Relaxed surfaces of MoTeSe (Pnnm)

Miller indices refer to the conventional cell with roughly a = 5.9 Å, b = 13.9 Å, c = 3.4 Å. A slab's termination, or an adsorbate's site, needn't be the most stable one. Unless it was free, the lattice is the bulk crystal's, which may come from another functional.

A (010) slab (4 Mo, 4 Se and 4 Te atoms), relaxed in r2SCAN+rVV10:
12
Lattice="3.4193 0 0 0 5.9012 0 0 0 25.2263" pbc="T T F"
Te 0 1.823 7.287
Se 1.71 4.783 7.565
Mo 1.71 0.842 9.159
Mo 0 3.796 9.153
Se 0 1.833 10.747
Te 1.71 4.77 11.03
Te 1.71 1.132 14.197
Se 0 4.068 14.48
Mo 0 2.105 16.073
Mo 1.71 5.059 16.068
Se 1.71 1.119 17.661
Te 0 4.078 17.939
